Relaxed structures: Li2Ag2TiS4

In Li2Ag2TiS4, a fraction x of the Ag atoms was replaced by Au. Every composition used one cell of 9 atoms with 2 of these sites, and the atoms and the lattice relaxed.

Li2Ag2TiS4 (I-42m), relaxed in r2SCAN+D3(BJ) (our DFT code):
{"group": "I-42m", "cell": {"a": 5.903, "c": 10.463}, "sites": [["Ag", "4c", 0, 0.5, 0], ["Li", "4e", 0, 0, 0.2948], ["S", "8i", 0.2163, 0.2163, 0.8662], ["Ti", "2a", 0, 0, 0]]}

Li2Ag2TiS4 (I-42m), relaxed in rev-vdW-DF2 (CP2K):
{"group": "I-42m", "cell": {"a": 5.935, "c": 10.55}, "sites": [["Ag", "4c", 0, 0.5, 0], ["Li", "4e", 0, 0, 0.2954], ["S", "8i", 0.2158, 0.2158, 0.8658], ["Ti", "2a", 0, 0, 0]]}

Li2AgAuTiS4 (I222), relaxed in PBEsol (our DFT code):
{"group": "I222", "cell": {"a": 5.759, "b": 5.869, "c": 10.688}, "sites": [["Ag", "2d", 0, 0.5, 0], ["Au", "2b", 0, 0.5, 0.5], ["Li", "4i", 0, 0, 0.2899], ["S", "8k", 0.2207, 0.2186, 0.8691], ["Ti", "2a", 0, 0, 0]]}

Li2AgAuTiS4 (I222), relaxed in r2SCAN+D3(BJ) (our DFT code):
{"group": "I222", "cell": {"a": 5.796, "b": 5.927, "c": 10.498}, "sites": [["Ag", "2d", 0, 0.5, 0], ["Au", "2b", 0, 0.5, 0.5], ["Li", "4i", 0, 0, 0.2951], ["S", "8k", 0.2191, 0.2164, 0.866], ["Ti", "2a", 0, 0, 0]]}

Li2AgAuTiS4 (I222), relaxed in rev-vdW-DF2 (CP2K):
{"group": "I222", "cell": {"a": 5.817, "b": 5.96, "c": 10.581}, "sites": [["Ag", "2d", 0, 0.5, 0], ["Au", "2b", 0, 0.5, 0.5], ["Li", "4i", 0, 0, 0.2959], ["S", "8k", 0.2193, 0.2158, 0.8657], ["Ti", "2a", 0, 0, 0]]}

Li2Au2TiS4 (I-42m), unstable to distortion according to a learned potential, relaxed in PBEsol (our DFT code):
{"group": "I-42m", "cell": {"a": 5.791, "c": 10.688}, "sites": [["Au", "4c", 0, 0.5, 0], ["Li", "4e", 0, 0, 0.2907], ["S", "8i", 0.2207, 0.2207, 0.869], ["Ti", "2a", 0, 0, 0]]}

Li2Au2TiS4 (I-42m), unstable to distortion according to a learned potential, relaxed in r2SCAN+D3(BJ) (our DFT code):
{"group": "I-42m", "cell": {"a": 5.828, "c": 10.5}, "sites": [["Au", "4c", 0, 0.5, 0], ["Li", "4e", 0, 0, 0.2961], ["S", "8i", 0.219, 0.219, 0.8659], ["Ti", "2a", 0, 0, 0]]}
